Relaxed structures from a DFT study of an adatom of O on free-standing monolayer 1T-HfS2

They can include metastable forms and reference structures, such as a clean host or a free molecule. Learned potentials proposed many of the starting structures, and made any amorphous part.

A slab (Hf36OS72, charge +2), relaxed in r2SCAN+rVV10:
109
Lattice="21.7999 0 0 -10.8999 18.8793 0 0 0 19" pbc="T T F"
S 3.8 4.249 7.713
S 1.817 7.37 7.78
S 5.563 7.387 7.836
S 3.656 10.522 7.84
S -0.039 4.138 7.858
S 7.382 4.226 7.893
S 18.043 4.227 7.881
S -1.86 7.334 7.901
S -3.658 10.481 7.938
S -0.02 10.512 7.861
S 7.325 10.498 7.901
S 9.103 13.609 7.932
S 12.729 13.563 7.941
S -1.837 13.654 7.93
S 1.809 13.664 7.904
S 5.465 13.654 7.909
S -7.279 16.72 7.92
S 1.733 1.015 7.991
S 20.057 1.014 8.039
S 5.37 1.066 8.008
S 9.07 1.068 8.011
S 12.706 1.064 8.015
S 16.342 1.058 8.006
S 10.91 4.189 8.033
S 14.524 4.188 8.037
S 9.142 7.329 7.97
S 12.736 7.313 8.026
S 16.342 7.314 8.004
S 14.542 10.446 7.979
S 10.933 10.453 7.965
S -5.455 13.627 7.956
S 10.901 16.727 7.967
S -3.659 16.797 7.969
S -0.016 16.801 7.961
S 3.629 16.796 7.954
S 7.272 16.786 7.953
Hf 1.967 3.303 8.971
Hf 19.761 3.235 9.154
Hf 5.632 3.269 9.2
Hf 3.695 6.399 9.185
Hf 1.83 9.479 9.242
Hf 0.02 6.344 9.255
Hf -1.8 9.459 9.316
Hf 5.469 9.484 9.277
Hf 0.001 12.601 9.332
Hf 3.634 12.604 9.315
Hf -7.328 18.741 9.314
Hf -3.65 6.358 9.441
Hf 7.32 6.372 9.395
Hf -5.452 9.449 9.419
Hf 12.73 9.422 9.446
Hf 9.11 9.454 9.391
Hf 10.906 12.545 9.399
Hf -3.623 12.575 9.374
Hf 7.264 12.577 9.351
Hf 14.544 12.556 9.404
Hf 12.703 15.633 9.373
Hf -5.439 15.688 9.415
Hf -1.824 15.734 9.387
Hf 1.809 15.728 9.382
Hf 5.445 15.722 9.376
Hf 9.062 15.662 9.377
Hf 3.62 18.848 9.414
Hf -3.657 18.869 9.411
Hf -0.011 18.858 9.419
Hf 7.254 18.851 9.408
Hf 9.143 3.135 9.484
Hf 12.711 3.139 9.473
Hf 16.272 3.12 9.49
Hf 10.921 6.298 9.476
Hf 14.534 6.292 9.489
Hf 10.872 18.72 9.499
S 1.917 5.308 10.584
S -1.736 5.159 10.712
S 5.417 5.245 10.696
S 0.045 8.373 10.711
S 3.642 8.4 10.679
S 1.824 11.514 10.734
S 7.174 2.15 10.808
S 18.247 2.135 10.796
S -3.576 8.399 10.835
S 7.239 8.419 10.798
S -5.423 11.528 10.841
S -1.791 11.521 10.782
S 5.437 11.529 10.758
S 9.068 11.53 10.821
S -7.262 14.645 10.831
S 10.892 14.641 10.826
S -3.632 14.672 10.832
S -0.006 14.667 10.804
S 3.629 14.662 10.796
S 7.253 14.654 10.813
S -9.035 17.693 10.836
S -5.507 17.842 10.818
S -1.852 17.828 10.846
S 1.806 17.808 10.848
S 5.454 17.811 10.842
O 0.198 1.35 10.887
S 3.309 2.043 10.911
S 10.89 2.074 10.908
S 14.531 2.064 10.908
S 12.721 5.234 10.916
S 16.391 5.239 10.883
S 9.058 5.262 10.869
S 10.893 8.404 10.875
S 14.557 8.397 10.889
S 12.723 11.53 10.852
S 9.039 17.754 10.867
S 1.229 2.478 11.287

A slab (Hf36OS72), relaxed in r2SCAN+rVV10:
109
Lattice="21.7999 0 0 -10.8999 18.8793 0 0 0 19" pbc="T T F"
S 19.987 1.047 7.319
S 7.269 16.781 7.314
S 10.901 16.783 7.32
S 1.881 1.085 7.369
S 5.465 1.056 7.435
S 9.084 1.056 7.446
S 12.703 1.056 7.432
S 16.288 1.086 7.362
S 0.013 4.202 7.4
S 3.649 4.203 7.435
S 14.521 4.204 7.433
S 18.158 4.202 7.398
S -1.815 7.344 7.416
S 1.827 7.341 7.429
S 5.458 7.337 7.446
S 12.712 7.337 7.446
S 16.343 7.342 7.429
S -3.634 10.486 7.426
S 0.003 10.486 7.425
S 3.638 10.479 7.426
S 7.268 10.47 7.431
S 10.902 10.471 7.433
S 14.531 10.48 7.428
S -5.446 13.633 7.416
S -1.816 13.637 7.425
S 1.814 13.632 7.413
S 5.45 13.621 7.394
S 9.086 13.562 7.363
S 12.719 13.622 7.398
S -7.254 16.787 7.4
S -3.627 16.788 7.429
S -0.005 16.789 7.427
S 3.623 16.787 7.394
S 7.273 4.197 7.454
S 10.896 4.198 7.453
S 9.085 7.335 7.453
Hf 0.039 0.021 8.706
Hf 18.13 0.02 8.697
Hf 9.083 15.686 8.699
Hf -1.815 3.14 8.814
Hf -3.631 6.29 8.849
Hf 0.001 6.291 8.849
Hf -7.265 12.587 8.848
Hf 3.636 12.587 8.844
Hf 7.263 12.583 8.849
Hf -5.45 15.732 8.849
Hf 1.819 15.732 8.845
Hf 5.455 15.735 8.809
Hf 12.714 15.733 8.813
Hf 3.63 18.876 8.849
Hf 7.268 0.001 8.877
Hf 10.901 0.001 8.876
Hf 1.817 3.15 8.856
Hf 5.451 3.145 8.881
Hf 9.085 3.147 8.894
Hf 12.719 3.146 8.879
Hf 16.353 3.149 8.852
Hf 3.636 6.291 8.878
Hf 7.269 6.292 8.893
Hf 10.901 6.292 8.893
Hf 14.534 6.291 8.877
Hf -5.449 9.438 8.867
Hf -1.815 9.438 8.86
Hf 1.819 9.438 8.865
Hf 5.452 9.437 8.875
Hf 9.085 9.439 8.879
Hf 12.717 9.437 8.876
Hf -3.631 12.585 8.859
Hf 0.002 12.585 8.858
Hf 10.907 12.584 8.853
Hf -1.815 15.733 8.866
Hf -7.262 18.874 8.857
S -0.018 2.053 10.232
S 18.186 2.051 10.228
S 7.297 14.722 10.226
S 10.871 14.721 10.228
S -9.129 17.835 10.232
S 5.5 17.836 10.225
S 9.082 17.829 10.181
S 3.621 2.089 10.299
S 7.264 2.092 10.322
S 10.907 2.092 10.321
S 14.549 2.088 10.294
S -1.815 5.219 10.271
S 1.807 5.237 10.297
S 5.446 5.242 10.322
S 9.085 5.244 10.331
S 12.724 5.241 10.321
S 16.363 5.235 10.296
S -3.629 8.383 10.295
S -0.001 8.384 10.294
S 3.631 8.394 10.31
S 7.267 8.397 10.32
S 10.903 8.397 10.321
S 14.539 8.393 10.31
S -5.453 11.543 10.294
S -1.815 11.537 10.296
S 1.823 11.543 10.292
S 5.452 11.551 10.293
S 9.084 11.553 10.294
S 12.717 11.551 10.295
S -7.286 14.695 10.271
S -3.639 14.684 10.294
S 0.01 14.684 10.292
S 3.656 14.695 10.266
S -5.46 17.823 10.297
S -1.815 17.824 10.31
S 1.832 17.823 10.293
O 9.07 17.827 11.686

A slab (Hf36OS72), relaxed in r2SCAN+rVV10:
109
Lattice="21.7999 0 0 -10.8999 18.8793 0 0 0 19" pbc="T T F"
S 1.868 1.06 7.811
S 5.491 1.066 7.785
S 9.102 1.066 7.798
S 12.709 1.064 7.834
S 16.271 1.073 7.845
S 3.634 4.197 7.823
S 7.281 4.217 7.808
S 10.909 4.221 7.824
S 14.528 4.217 7.841
S -1.81 7.328 7.839
S 1.816 7.332 7.829
S 16.357 7.346 7.846
S 5.456 7.351 7.823
S 9.096 7.372 7.837
S 12.72 7.373 7.849
S -3.628 10.477 7.836
S 0.005 10.475 7.823
S 3.64 10.492 7.825
S 7.283 10.51 7.849
S -5.448 13.617 7.837
S -1.809 13.622 7.811
S 1.829 13.629 7.819
S -7.244 16.764 7.817
S -3.615 16.776 7.797
S 0.013 16.786 7.806
S -0.007 4.166 7.864
S 18.178 4.177 7.862
S 10.908 10.537 7.886
S 14.537 10.499 7.864
S 12.718 13.629 7.892
S 5.464 13.656 7.852
S 10.906 16.735 7.901
S 3.653 16.792 7.854
S 19.988 0.968 7.964
S 9.11 13.769 8.006
S 7.344 16.783 7.967
Hf 3.707 0 9.224
Hf 7.295 0.003 9.225
Hf 10.894 0.006 9.248
Hf 18.03 0.051 9.243
Hf 5.471 3.159 9.242
Hf 9.088 3.163 9.247
Hf 0.01 12.58 9.248
Hf -5.423 15.724 9.248
Hf -1.805 15.727 9.233
Hf 1.814 15.723 9.247
Hf 14.483 0.009 9.306
Hf 19.987 3.121 9.33
Hf 1.845 3.154 9.289
Hf 12.702 3.167 9.275
Hf 16.325 3.196 9.301
Hf -3.623 6.293 9.276
Hf 0.006 6.279 9.275
Hf 3.65 6.304 9.258
Hf 7.275 6.311 9.256
Hf 10.901 6.315 9.275
Hf 14.525 6.32 9.278
Hf -5.443 9.444 9.287
Hf -1.807 9.435 9.272
Hf 1.824 9.432 9.261
Hf 5.464 9.46 9.268
Hf 9.09 9.462 9.292
Hf 12.717 9.469 9.307
Hf -7.257 12.589 9.317
Hf -3.621 12.581 9.262
Hf 3.644 12.575 9.275
Hf 7.3 12.623 9.29
Hf -9.052 15.732 9.29
Hf 5.438 15.717 9.311
Hf -10.754 18.852 9.271
Hf 10.887 12.628 9.358
Hf 9.092 15.885 9.621
O 9.835 17.684 10.506
S 0.036 2.064 10.728
S 3.678 2.094 10.685
S 7.281 2.098 10.674
S 10.889 2.103 10.694
S 14.507 2.118 10.723
S 18.124 2.132 10.729
S -1.809 5.244 10.728
S 1.835 5.243 10.71
S 5.464 5.246 10.689
S 9.083 5.25 10.696
S 12.712 5.258 10.713
S 16.345 5.268 10.726
S -3.619 8.387 10.715
S 0.012 8.385 10.704
S 3.639 8.388 10.697
S 7.266 8.394 10.708
S 10.9 8.397 10.728
S 14.544 8.397 10.729
S -5.418 11.536 10.726
S -1.8 11.535 10.698
S 1.816 11.532 10.697
S 5.44 11.528 10.712
S -7.213 14.696 10.726
S -3.606 14.685 10.688
S 0.001 14.679 10.683
S 3.607 14.676 10.715
S -8.946 17.844 10.714
S -5.401 17.835 10.674
S -1.813 17.827 10.677
S 1.778 17.819 10.707
S 9.076 11.536 10.759
S 12.742 11.54 10.763
S 7.184 14.623 10.802
S 10.978 14.694 10.837
S 5.361 17.834 10.764
S 8.281 17.752 11.215

A slab (Hf36OS72), relaxed in r2SCAN+rVV10:
109
Lattice="21.7999 0 0 -10.8999 18.8793 0 0 0 19" pbc="T T F"
S 19.882 1.108 7.6
S 1.921 1.062 7.747
S 16.314 1.061 7.726
S 0.005 4.214 7.738
S 18.139 4.221 7.727
S 10.942 16.686 7.747
S 7.253 16.769 7.738
S 9.063 1.055 7.838
S 12.692 1.059 7.781
S 3.67 4.19 7.838
S 10.866 4.209 7.828
S 14.498 4.217 7.77
S 1.842 7.342 7.804
S -1.817 7.355 7.768
S 12.689 7.366 7.828
S 16.329 7.359 7.782
S -3.639 10.5 7.804
S 0.011 10.488 7.798
S 3.65 10.48 7.822
S 14.518 10.504 7.839
S -1.819 13.637 7.82
S 1.824 13.626 7.799
S 5.464 13.614 7.804
S 9.107 13.607 7.838
S -0.012 16.781 7.804
S 3.622 16.776 7.768
S 7.232 4.179 7.875
S 5.454 7.337 7.855
S 9.064 7.354 7.86
S 7.274 10.489 7.855
S 10.898 10.528 7.875
S -5.45 13.659 7.867
S -3.654 16.771 7.867
S 5.362 0.989 7.966
S 12.725 13.742 7.966
S -7.274 16.787 8.005
Hf 21.694 0.061 8.87
Hf 18.119 0.004 9.15
Hf 10.885 0 9.244
Hf 14.509 0.006 9.188
Hf 1.794 3.128 9.176
Hf 12.704 3.153 9.227
Hf 16.331 3.158 9.17
Hf 19.957 3.187 9.15
Hf 0.005 6.3 9.2
Hf 14.522 6.302 9.228
Hf 18.15 6.312 9.188
Hf -1.814 9.439 9.222
Hf 1.821 9.439 9.246
Hf -5.457 9.453 9.244
Hf 0.003 12.585 9.237
Hf 3.637 12.583 9.246
Hf 1.819 15.732 9.222
Hf 5.447 15.726 9.2
Hf 9.089 15.763 9.176
Hf 5.433 3.121 9.328
Hf 9.073 3.145 9.287
Hf 3.627 6.28 9.283
Hf 7.255 6.289 9.302
Hf 10.889 6.3 9.275
Hf 5.452 9.439 9.286
Hf 9.081 9.452 9.302
Hf 12.714 9.45 9.287
Hf -7.271 12.603 9.293
Hf -3.627 12.576 9.266
Hf 7.275 12.599 9.283
Hf 10.915 12.615 9.329
Hf -1.804 15.733 9.266
Hf -3.65 18.876 9.293
Hf -5.416 15.714 9.365
Hf -9.066 15.828 9.509
Hf -7.34 18.818 9.508
O -9.392 18.007 9.966
S -0.05 2.016 10.519
S 9.13 17.915 10.518
S 14.543 2.1 10.632
S 18.163 2.1 10.58
S -1.828 5.225 10.615
S 16.353 5.236 10.632
S 5.462 17.85 10.614
S 7.272 2.096 10.743
S 10.914 2.094 10.688
S 1.776 5.22 10.656
S 5.43 5.243 10.741
S 9.085 5.244 10.724
S 12.726 5.24 10.679
S -3.626 8.373 10.655
S -0.008 8.377 10.66
S 3.619 8.391 10.705
S 7.261 8.395 10.733
S 10.902 8.391 10.724
S 14.544 8.381 10.689
S -5.424 11.51 10.706
S -1.799 11.52 10.68
S 1.819 11.537 10.68
S 12.721 11.534 10.744
S 5.443 11.551 10.705
S 9.075 11.556 10.741
S -3.579 14.653 10.739
S 0.025 14.678 10.68
S 3.643 14.699 10.66
S 7.268 14.733 10.655
S -1.779 17.823 10.705
S 1.836 17.834 10.655
S 3.543 2.121 10.76
S -7.195 14.598 10.802
S 10.836 14.751 10.761
S -5.34 17.812 10.802
S -8.577 17.541 11.4

A slab (Hf36OS72, charge +1, net moment 1 μB), relaxed in r2SCAN+rVV10:
109
Lattice="21.7999 0 0 -10.8999 18.8793 0 0 0 19" pbc="T T F"
S -5.44 13.593 7.842
S -7.256 16.776 7.834
S -3.591 16.794 7.842
S 5.491 1.077 7.896
S 9.1 1.078 7.918
S 12.711 1.07 7.936
S -1.813 7.322 7.936
S 16.329 7.337 7.936
S -3.629 10.458 7.892
S 0.019 10.468 7.908
S 3.648 10.481 7.944
S 14.517 10.461 7.919
S -1.787 13.619 7.861
S 1.845 13.63 7.909
S 12.713 13.585 7.897
S 0.03 16.794 7.892
S 3.653 16.789 7.937
S 16.325 1.069 7.962
S 0.003 4.17 7.996
S 3.61 4.161 8.009
S 7.249 4.191 7.982
S 10.885 4.209 7.968
S 14.514 4.207 7.962
S 18.137 4.208 7.961
S 1.82 7.321 7.955
S 5.449 7.33 7.976
S 9.076 7.347 7.981
S 12.697 7.349 7.969
S 7.278 10.496 7.977
S 10.895 10.507 7.983
S 5.471 13.644 7.957
S 9.102 13.674 8.011
S 7.291 16.792 7.999
S 1.724 0.963 8.138
S 19.949 1.069 8.052
S 10.928 16.905 8.14
Hf 3.753 0.007 9.243
Hf 12.771 15.627 9.243
Hf -5.401 15.704 9.225
Hf -1.805 9.436 9.343
Hf -7.225 12.54 9.322
Hf -3.601 12.571 9.291
Hf 0.02 12.575 9.325
Hf -1.787 15.713 9.291
Hf 1.826 15.725 9.344
Hf -3.572 18.867 9.321
Hf 14.517 0.002 9.383
Hf 18.102 0.024 9.424
Hf 5.458 3.169 9.444
Hf 9.088 3.152 9.411
Hf 12.707 3.153 9.4
Hf 16.319 3.165 9.416
Hf 19.931 3.192 9.421
Hf -3.643 6.307 9.382
Hf -0.007 6.294 9.397
Hf 3.62 6.291 9.403
Hf 7.264 6.301 9.416
Hf 10.897 6.295 9.421
Hf 14.524 6.299 9.4
Hf -5.435 9.427 9.354
Hf 1.822 9.435 9.374
Hf 5.446 9.442 9.397
Hf 9.076 9.439 9.417
Hf 12.715 9.433 9.412
Hf 3.641 12.585 9.375
Hf 7.262 12.6 9.406
Hf 10.886 12.57 9.445
Hf 5.446 15.74 9.399
Hf 0.019 18.874 9.354
Hf 1.799 3.141 9.475
Hf 9.08 15.752 9.478
Hf 21.66 0.082 9.657
S -7.2 14.681 10.73
S -3.624 14.679 10.709
S -5.414 17.776 10.729
S 3.65 1.996 10.824
S 7.273 2.048 10.815
S 10.893 2.077 10.823
S 14.506 2.097 10.835
S 12.711 5.248 10.843
S -1.844 5.294 10.843
S 16.338 5.269 10.835
S -3.631 8.417 10.8
S -0.005 8.405 10.808
S 3.627 8.393 10.83
S 14.548 8.408 10.823
S -1.813 11.547 10.759
S 1.81 11.541 10.795
S 5.445 11.542 10.831
S -5.424 11.556 10.763
S 12.764 11.557 10.816
S -0.006 14.677 10.759
S 3.619 14.682 10.81
S 10.998 14.721 10.826
S -1.82 17.8 10.763
S 1.795 17.816 10.801
S 5.394 17.831 10.845
S 18.116 2.128 10.863
S -0.072 2.238 10.943
S 5.442 5.236 10.86
S 9.076 5.239 10.851
S 1.811 5.259 10.863
S 7.26 8.395 10.85
S 10.901 8.4 10.851
S 9.088 11.549 10.862
S 7.252 14.682 10.866
S 8.927 17.824 10.945
S -8.468 17.475 11.151
O -9.85 18.276 11.166

A slab (Hf36OS72), relaxed in HSE06:
109
Lattice="21.8967 0 0 -10.9484 18.9631 0 0 0 19" pbc="T T F"
S 20.072 1.044 7.319
S 7.306 16.859 7.319
S 10.94 16.86 7.32
S 1.883 1.087 7.355
S 5.487 1.061 7.412
S 9.123 1.06 7.421
S 12.76 1.061 7.411
S 16.363 1.087 7.354
S 0.01 4.218 7.379
S 3.662 4.221 7.411
S 7.303 4.216 7.429
S 10.943 4.216 7.428
S 14.584 4.221 7.411
S 18.237 4.218 7.379
S -1.825 7.377 7.391
S 1.833 7.374 7.404
S 5.48 7.371 7.421
S 9.123 7.369 7.428
S 12.766 7.371 7.421
S 16.414 7.375 7.403
S -3.652 10.534 7.4
S 0.002 10.534 7.4
S 3.653 10.527 7.404
S 7.299 10.52 7.411
S 10.948 10.52 7.411
S 14.593 10.528 7.404
S 9.123 13.628 7.354
S -5.472 13.694 7.392
S -1.825 13.698 7.4
S 1.822 13.694 7.392
S 5.475 13.684 7.379
S 12.772 13.684 7.379
S -7.29 16.862 7.379
S -3.645 16.863 7.404
S -0.005 16.863 7.404
S 3.64 16.862 7.379
Hf 0.041 0.023 8.704
Hf 18.206 0.023 8.704
Hf 9.122 15.754 8.707
Hf 7.299 0.002 8.849
Hf 10.946 0.002 8.849
Hf 1.825 3.166 8.831
Hf 16.422 3.166 8.831
Hf 20.072 3.156 8.793
Hf -3.649 6.32 8.82
Hf -0.001 6.32 8.821
Hf 3.651 6.321 8.849
Hf 14.596 6.32 8.848
Hf -5.475 9.481 8.837
Hf -1.825 9.481 8.83
Hf 1.825 9.481 8.837
Hf 5.475 9.479 8.848
Hf 12.772 9.479 8.848
Hf -7.299 12.643 8.821
Hf -3.649 12.642 8.83
Hf 0 12.642 8.83
Hf 3.649 12.643 8.821
Hf 7.293 12.637 8.831
Hf 10.954 12.638 8.832
Hf -5.475 15.802 8.822
Hf -1.825 15.803 8.838
Hf 1.825 15.802 8.821
Hf 5.477 15.805 8.794
Hf 12.769 15.804 8.793
Hf -7.294 18.96 8.833
Hf 3.642 18.96 8.831
Hf 5.474 3.16 8.854
Hf 9.123 3.161 8.865
Hf 12.772 3.161 8.853
Hf 7.299 6.32 8.865
Hf 10.947 6.32 8.864
Hf 9.123 9.481 8.853
S -0.015 2.073 10.211
S 18.262 2.072 10.21
S -1.825 5.248 10.242
S -7.316 14.758 10.242
S 3.666 14.758 10.242
S 7.32 14.778 10.212
S 10.926 14.778 10.212
S -9.161 17.913 10.211
S 5.511 17.914 10.211
S 9.123 17.911 10.182
S 3.638 2.101 10.27
S 7.295 2.102 10.29
S 10.952 2.103 10.29
S 14.608 2.101 10.269
S 1.814 5.264 10.267
S 5.468 5.267 10.29
S 9.123 5.268 10.299
S 12.778 5.267 10.29
S 16.432 5.264 10.266
S -3.647 8.422 10.262
S -0.004 8.422 10.262
S 3.644 8.431 10.278
S 7.297 8.433 10.29
S 10.95 8.433 10.289
S 14.602 8.431 10.278
S -5.478 11.594 10.262
S -1.825 11.588 10.263
S 1.828 11.594 10.262
S 5.472 11.599 10.267
S 9.123 11.6 10.269
S 12.775 11.599 10.267
S -3.656 14.749 10.262
S 0.006 14.749 10.262
S -5.483 17.902 10.267
S -1.825 17.904 10.279
S 1.833 17.903 10.267
O 9.122 17.912 11.681

A slab (Hf36OS72, charge -1, net moment 1 μB), relaxed in r2SCAN+rVV10:
109
Lattice="21.7999 0 0 -10.8999 18.8793 0 0 0 19" pbc="T T F"
S 1.866 1.057 7.813
S 5.49 1.064 7.786
S 9.1 1.064 7.795
S 12.705 1.061 7.822
S 16.272 1.072 7.832
S 3.635 4.194 7.825
S 7.278 4.213 7.809
S 10.905 4.217 7.819
S 14.526 4.213 7.831
S -1.809 7.328 7.825
S 1.817 7.331 7.82
S 5.454 7.35 7.816
S 16.358 7.345 7.828
S 9.093 7.37 7.826
S 12.719 7.371 7.833
S -3.627 10.478 7.828
S 0.006 10.476 7.818
S 3.64 10.491 7.823
S 7.281 10.509 7.845
S -5.447 13.62 7.83
S -1.809 13.625 7.803
S 1.828 13.631 7.813
S 5.463 13.656 7.845
S -7.244 16.765 7.822
S -3.616 16.776 7.801
S 0.011 16.784 7.808
S -0.007 4.163 7.861
S 18.181 4.174 7.854
S 10.906 10.536 7.879
S 14.537 10.499 7.854
S 12.717 13.633 7.883
S 10.905 16.74 7.905
S 3.651 16.788 7.851
S 19.987 0.962 7.965
S 9.108 13.77 8
S 7.34 16.783 7.966
Hf 3.708 0 9.233
Hf 7.297 0.003 9.232
Hf 18.024 0.051 9.248
Hf 5.472 3.159 9.248
Hf 9.089 3.162 9.248
Hf 0.009 12.581 9.248
Hf -1.805 15.728 9.237
Hf 1.814 15.725 9.249
Hf 10.893 0.006 9.251
Hf 14.481 0.01 9.298
Hf 19.985 3.123 9.327
Hf 1.846 3.155 9.288
Hf 12.703 3.166 9.268
Hf 16.325 3.193 9.291
Hf -3.624 6.294 9.266
Hf 0.006 6.281 9.27
Hf 3.649 6.304 9.257
Hf 7.276 6.309 9.255
Hf 10.902 6.313 9.267
Hf 14.527 6.317 9.265
Hf -5.442 9.445 9.275
Hf -1.807 9.436 9.264
Hf 1.824 9.435 9.257
Hf 5.464 9.459 9.265
Hf 9.09 9.46 9.287
Hf 12.718 9.464 9.297
Hf -7.256 12.589 9.31
Hf -3.619 12.582 9.259
Hf 3.642 12.577 9.273
Hf 7.296 12.621 9.289
Hf -9.051 15.733 9.293
Hf -5.423 15.724 9.252
Hf 5.438 15.718 9.309
Hf -10.753 18.855 9.282
Hf 10.888 12.625 9.351
Hf 9.092 15.881 9.616
O 9.841 17.676 10.52
S 0.035 2.071 10.732
S 3.677 2.098 10.691
S 7.283 2.102 10.679
S 10.892 2.107 10.693
S 14.508 2.122 10.716
S 18.122 2.137 10.726
S -1.81 5.246 10.726
S 1.833 5.246 10.713
S 5.465 5.249 10.695
S 9.086 5.253 10.698
S 12.715 5.26 10.709
S 16.346 5.27 10.72
S -3.62 8.388 10.705
S 0.01 8.387 10.699
S 3.64 8.39 10.696
S 7.268 8.395 10.705
S 10.904 8.398 10.72
S 14.544 8.398 10.717
S -5.418 11.534 10.724
S -1.801 11.534 10.699
S 1.816 11.532 10.701
S 5.439 11.529 10.714
S -7.214 14.695 10.725
S -3.606 14.685 10.69
S 0.002 14.681 10.685
S 3.608 14.678 10.715
S -8.945 17.843 10.725
S -5.401 17.835 10.685
S -1.811 17.828 10.688
S 1.782 17.823 10.712
S 9.078 11.535 10.759
S 12.743 11.539 10.757
S 7.186 14.623 10.801
S 10.976 14.692 10.836
S 5.359 17.837 10.769
S 8.282 17.748 11.214

A slab (Hf36OS72, charge -2), relaxed in r2SCAN+rVV10:
109
Lattice="21.7999 0 0 -10.8999 18.8793 0 0 0 19" pbc="T T F"
S 9.068 1.041 7.208
S 12.734 1.04 7.207
S 7.23 4.175 7.229
S 10.901 4.189 7.184
S 14.571 4.175 7.228
S -1.8 7.321 7.242
S 1.802 7.321 7.242
S 5.435 7.333 7.208
S 9.078 7.346 7.185
S 12.724 7.346 7.185
S 16.367 7.333 7.208
S -3.628 10.492 7.189
S 0.001 10.483 7.189
S 3.629 10.492 7.19
S 7.268 10.507 7.208
S 10.901 10.532 7.229
S 14.534 10.508 7.208
S -1.821 13.639 7.188
S 1.823 13.639 7.188
S -5.46 13.66 7.241
S 5.462 13.66 7.242
S -3.659 16.779 7.241
S 0.001 16.776 7.189
S 3.661 16.779 7.241
S 5.395 1.028 7.336
S 16.407 1.028 7.336
S 3.587 4.159 7.337
S 18.214 4.158 7.336
S 9.093 13.695 7.336
S 12.708 13.695 7.336
S 0.001 4.157 7.38
S -7.299 16.801 7.379
S 7.301 16.801 7.379
S 1.679 0.97 7.73
S 20.122 0.97 7.73
S 10.901 16.941 7.73
Hf 10.901 -0.002 8.624
Hf 9.077 3.14 8.628
Hf 12.724 3.14 8.628
Hf 7.258 6.292 8.629
Hf 10.901 6.294 8.612
Hf 14.544 6.292 8.628
Hf -5.447 9.441 8.625
Hf -1.817 9.435 8.64
Hf 1.818 9.435 8.64
Hf 5.449 9.441 8.625
Hf 9.081 9.45 8.629
Hf 12.72 9.45 8.628
Hf -3.638 12.589 8.64
Hf 0.001 12.587 8.618
Hf 3.639 12.589 8.64
Hf -1.82 15.736 8.639
Hf 1.822 15.736 8.64
Hf 5.43 3.135 8.74
Hf 16.371 3.135 8.739
Hf -3.616 6.279 8.688
Hf 0.001 6.278 8.741
Hf 3.617 6.279 8.689
Hf -7.271 12.609 8.688
Hf 7.272 12.609 8.688
Hf 10.901 12.61 8.74
Hf -5.463 15.741 8.74
Hf 5.465 15.741 8.74
Hf -3.654 18.873 8.688
Hf 3.655 18.873 8.687
Hf -1.789 3.111 8.891
Hf 1.791 3.111 8.891
Hf -9.1 15.774 8.89
Hf 9.102 15.774 8.89
Hf -7.31 18.875 8.89
Hf 7.312 18.875 8.89
Hf 0.001 0 10.037
S 7.314 2.104 10.12
S 10.901 2.099 10.064
S 14.488 2.104 10.119
S 9.093 5.25 10.057
S 12.708 5.25 10.057
S 5.479 5.282 10.12
S 16.322 5.282 10.119
S -3.64 8.427 10.083
S 0.001 8.447 10.103
S 3.642 8.427 10.084
S 7.268 8.391 10.065
S 10.901 8.381 10.057
S 14.533 8.391 10.064
S -5.422 11.514 10.083
S -1.806 11.544 10.065
S 1.808 11.544 10.066
S 5.424 11.514 10.083
S 9.066 11.495 10.12
S 12.736 11.495 10.12
S -3.584 14.657 10.103
S 0.001 14.673 10.065
S 3.586 14.657 10.103
S -1.781 17.82 10.083
S 1.783 17.82 10.083
S -1.848 5.371 10.206
S 1.849 5.371 10.206
S -7.172 14.594 10.206
S 7.174 14.594 10.206
S -5.324 17.795 10.206
S 5.325 17.795 10.205
S 3.713 2.144 10.29
S 18.088 2.144 10.29
S 10.901 14.594 10.29
S 0.001 2.545 10.509
S -8.696 17.608 10.509
S 8.697 17.607 10.509
O 0 0 11.816
